Relaxed crystal structures

MgFeRhO4 (Imma), relaxed in r2SCAN+U:
{"group": "Imma", "cell": {"a": 5.919, "b": 6.007, "c": 8.407}, "sites": [["Rh", "4a", 0, 0, 0], ["Mg", "4d", 0.25, 0.25, 0.75], ["Fe", "4e", 0, 0.25, 0.3642], ["O", "8h", 0, -0.0127, 0.2429], ["O", "8i", 0.2356, 0.25, -0.002]]}

Fe3RhO6 (R3), relaxed in r2SCAN+U:
{"group": "R3", "cell": {"a": 5.075, "c": 13.847}, "sites": [["Fe", "3a", 0, 0, 0.355], ["Fe", "3a", 0, 0, 0.8472], ["Fe", "3a", 0, 0, 0.6413], ["Rh", "3a", 0, 0, 0.1525], ["O", "9b", 0.3107, 0.002, 0.2463], ["O", "9b", -0.0016, 0.696, 0.7458]]}

MgFe2PtO6 (R3), relaxed in r2SCAN+U:
{"group": "R3", "cell": {"a": 5.111, "c": 13.864}, "sites": [["Fe", "3a", 0, 0, 0.359], ["Fe", "3a", 0, 0, 0.8496], ["Mg", "3a", 0, 0, 0.6435], ["Pt", "3a", 0, 0, 0.1553], ["O", "9b", 0.3062, 0.0105, 0.2479], ["O", "9b", 0.0002, 0.6928, 0.7494]]}

NiFe2PdO6 (R3), relaxed in r2SCAN+U:
{"group": "R3", "cell": {"a": 5.082, "c": 13.752}, "sites": [["Fe", "3a", 0, 0, 0.359], ["Ni", "3a", 0, 0, 0.847], ["Fe", "3a", 0, 0, 0.6429], ["Pd", "3a", 0, 0, 0.1552], ["O", "9b", 0.3007, -0.003, 0.2487], ["O", "9b", 0.0065, 0.6963, 0.7474]]}

MgFe2PdO6 (Pna21), relaxed in r2SCAN+U:
{"group": "Pna2_1", "cell": {"a": 5.297, "b": 8.739, "c": 9.541}, "sites": [["Fe", "4a", 0.137, 0.1581, 0.581], ["Mg", "4a", 0.641, 0.0252, 0.7839], ["Fe", "4a", 0.1654, 0.1522, -0.0247], ["Pd", "4a", 0.853, 0.1642, 0.2873], ["O", "4a", 1.0312, 0.3267, 0.3992], ["O", "4a", 0.5342, 0.482, 0.4131], ["O", "4a", 0.6911, 0.9978, 0.1802], ["O", "4a", 0.1816, 0.1632, 0.179], ["O", "4a", 0.8127, 0.1714, 0.6511], ["O", "4a", 0.4935, 0.1748, 0.9226]]}
